Relaxed surfaces of Pd4Sn (I4/m)

Miller indices refer to the conventional cell with roughly a = 6.3 Å, c = 4.0 Å. A slab's termination, or an adsorbate's site, needn't be the most stable one. Unless it was free, the lattice is the bulk crystal's, which may come from another functional.

A (001) slab (16 Pd and 4 Sn atoms), relaxed in RPBE:
20
Lattice="6.3466 0 0 0 6.3466 0 0 0 20.4733" pbc="T T F"
Sn 0 0 7.203
Pd 2.493 1.238 7.173
Pd 5.109 2.493 7.173
Pd 1.238 3.853 7.173
Pd 3.853 5.109 7.173
Sn 3.173 3.173 9.128
Pd 4.434 0.636 9.217
Pd 0.636 1.913 9.217
Pd 5.711 4.434 9.217
Pd 1.913 5.711 9.217
Sn 0 0 11.346
Pd 2.538 1.261 11.256
Pd 5.086 2.538 11.256
Pd 1.261 3.809 11.256
Pd 3.809 5.086 11.256
Pd 4.411 0.68 13.301
Pd 0.68 1.936 13.301
Sn 3.173 3.173 13.27
Pd 5.666 4.411 13.301
Pd 1.936 5.666 13.301

A (001) slab with H added as an adsorbate (1 H, 16 Pd and 4 Sn atoms), relaxed in RPBE with the first 10 atoms held:
21
Lattice="6.3466 0 0 0 6.3466 0 0 0 20.4733" pbc="T T F"
Pd 2.493 1.238 5.923
Pd 5.109 2.493 5.923
Pd 1.238 3.853 5.923
Pd 3.853 5.109 5.923
Sn 0 0 5.953
Sn 3.173 3.173 7.878
Pd 4.434 0.636 7.967
Pd 0.636 1.913 7.967
Pd 5.711 4.434 7.967
Pd 1.913 5.711 7.967
Pd 2.542 1.258 10
Pd 5.08 2.553 10.009
Pd 1.273 3.821 9.99
Pd 3.816 5.094 10.017
Sn 0.002 0.019 10.083
Pd 4.408 0.681 12.049
Pd 0.695 1.951 12.039
Sn 3.181 3.163 12.014
Pd 5.702 4.444 12.066
Pd 1.924 5.661 12.099
H 0.589 5.145 13.071

A (001) slab with H added as an adsorbate (1 H, 16 Pd and 4 Sn atoms), relaxed in RPBE with the first 10 atoms held:
21
Lattice="6.3466 0 0 0 6.3466 0 0 0 20.4733" pbc="T T F"
Pd 2.493 1.238 5.923
Pd 5.109 2.493 5.923
Pd 1.238 3.853 5.923
Pd 3.853 5.109 5.923
Sn 0 0 5.953
Sn 3.173 3.173 7.878
Pd 4.434 0.636 7.967
Pd 0.636 1.913 7.967
Pd 5.711 4.434 7.967
Pd 1.913 5.711 7.967
Sn 0 0 10.002
Pd 2.558 1.263 10.017
Pd 5.083 2.558 10.017
Pd 1.263 3.788 10.017
Pd 3.788 5.083 10.017
Sn 3.173 3.173 12.024
Pd 4.469 0.656 12.062
Pd 0.656 1.878 12.062
Pd 5.691 4.469 12.062
Pd 1.878 5.691 12.062
H 0 0 12.637

A (001) slab with S added as an adsorbate (16 Pd, 1 S and 4 Sn atoms), relaxed in RPBE with the first 10 atoms held:
21
Lattice="6.3466 0 0 0 6.3466 0 0 0 20.4733" pbc="T T F"
Pd 2.493 1.238 5.923
Pd 5.109 2.493 5.923
Pd 1.238 3.853 5.923
Pd 3.853 5.109 5.923
Sn 0 0 5.953
Sn 3.173 3.173 7.878
Pd 4.434 0.636 7.967
Pd 0.636 1.913 7.967
Pd 5.711 4.434 7.967
Pd 1.913 5.711 7.967
Sn 0 0 9.975
Pd 2.537 1.257 10.038
Pd 5.09 2.537 10.038
Pd 1.257 3.81 10.037
Pd 3.81 5.09 10.037
Sn 3.173 3.174 11.998
Pd 4.426 0.685 12.124
Pd 0.684 1.92 12.124
Pd 5.662 4.427 12.124
Pd 1.92 5.662 12.124
S 0 0 13.382

A (001) slab with S added as an adsorbate (16 Pd, 1 S and 4 Sn atoms), relaxed in RPBE with the first 10 atoms held:
21
Lattice="6.3466 0 0 0 6.3466 0 0 0 20.4733" pbc="T T F"
Pd 2.493 1.238 5.923
Pd 5.109 2.493 5.923
Pd 1.238 3.853 5.923
Pd 3.853 5.109 5.923
Sn 0 0 5.953
Sn 3.173 3.173 7.878
Pd 4.434 0.636 7.967
Pd 0.636 1.913 7.967
Pd 5.711 4.434 7.967
Pd 1.913 5.711 7.967
Pd 2.521 1.251 10
Pd 5.084 2.534 10.022
Pd 1.225 3.85 10.023
Pd 3.822 5.074 9.989
Sn 0.009 0.014 10.088
Sn 3.143 3.145 11.971
Pd 4.474 0.76 12.119
Pd 0.67 1.98 12.063
Pd 5.714 4.502 12.144
Pd 1.999 5.659 12.176
S 3.964 5.327 13.528
